Relaxed structures: F-43m InSb(110) on P-4m2 AlInAs2(112) [zincblende (110)]

3 cells of InSb(110) on 2 of AlInAs2(112), with [1-1-2] along [11-1]; the film is strained by +4.0% and +3.6% in the plane and −2.4% along its normal. The learned potential PET-MAD placed the film on the substrate, for up to three pairs of terminations. DFT then relaxed up to 6 Å on each side of the interface, with the rest of the substrate held and the rest of the film rigid, and the same atoms of each slab alone.

The strained slab of F-43m InSb(110) alone (30 In and 30 Sb atoms), relaxed in r2SCAN+rVV10:
60
Lattice="0 8.3105 0 -11.7091 0 0 0 0 34.56" pbc="T T F"
Sb -9.662 0.121 6.943
Sb -1.855 2.892 6.944
Sb -5.759 5.662 6.943
In -10.845 2.589 7.747
In -3.04 5.36 7.747
In -6.943 8.13 7.747
In -2.744 1.628 9.339
In -6.647 4.399 9.338
In -10.55 7.169 9.338
Sb -5.637 1.683 9.413
Sb -9.539 4.453 9.414
Sb -1.733 7.223 9.414
In -6.679 0.206 11.644
Sb -9.576 0.252 11.645
In -10.582 2.976 11.644
Sb -1.77 3.022 11.645
In -2.776 5.746 11.644
Sb -5.673 5.792 11.645
Sb -5.673 1.637 13.898
In -2.776 1.591 13.897
Sb -9.576 4.407 13.898
In -6.679 4.361 13.897
In -10.582 7.131 13.897
Sb -1.77 7.177 13.898
In -6.679 0.206 16.15
Sb -9.576 0.252 16.151
In -10.582 2.976 16.15
Sb -1.77 3.022 16.151
In -2.776 5.746 16.15
Sb -5.673 5.792 16.151
Sb -5.673 1.637 18.403
In -2.776 1.591 18.403
Sb -9.576 4.407 18.403
In -6.679 4.361 18.403
In -10.582 7.131 18.403
Sb -1.77 7.177 18.403
In -6.679 0.206 20.656
Sb -9.576 0.252 20.656
In -10.582 2.976 20.656
Sb -1.77 3.022 20.656
In -2.776 5.746 20.656
Sb -5.673 5.792 20.656
Sb -5.673 1.637 22.909
In -2.776 1.591 22.909
Sb -9.576 4.407 22.909
In -6.679 4.361 22.909
In -10.582 7.131 22.909
Sb -1.77 7.177 22.909
Sb -9.551 0.297 25.145
Sb -1.745 3.067 25.145
Sb -5.648 5.837 25.145
In -6.664 0.235 25.204
In -10.567 3.005 25.204
In -2.761 5.775 25.204
In -3.043 1.204 26.812
In -6.946 3.974 26.812
In -10.849 6.744 26.812
Sb -5.763 1.507 27.603
Sb -9.666 4.277 27.603
Sb -1.86 7.047 27.603
